Relaxed structures from a DFT study of the gas-phase ligand exchange NbF5 + SiH2Cl2 → NbHF4 + SiHCl2F

They can include metastable forms and fragments. Learned potentials proposed many of the starting structures.

The reactants' complex (2 Cl, 5 F, 2 H, 1 Nb and 1 Si atoms, singlet), relaxed in ωB97X-D3(BJ):
11
pbc="F F F"
Nb -0.458 0.447 1.583
F -0.565 2.297 1.662
F -0.967 -0.05 3.263
F 1.383 0.576 1.834
F -0.125 -1.219 0.767
F -2.113 0.417 0.728
Cl 1.047 -0.27 -3.832
Si 0.552 -0.677 -1.903
H 1.675 -1.355 -1.246
H -0.746 -1.358 -1.864
Cl 0.317 1.193 -0.992
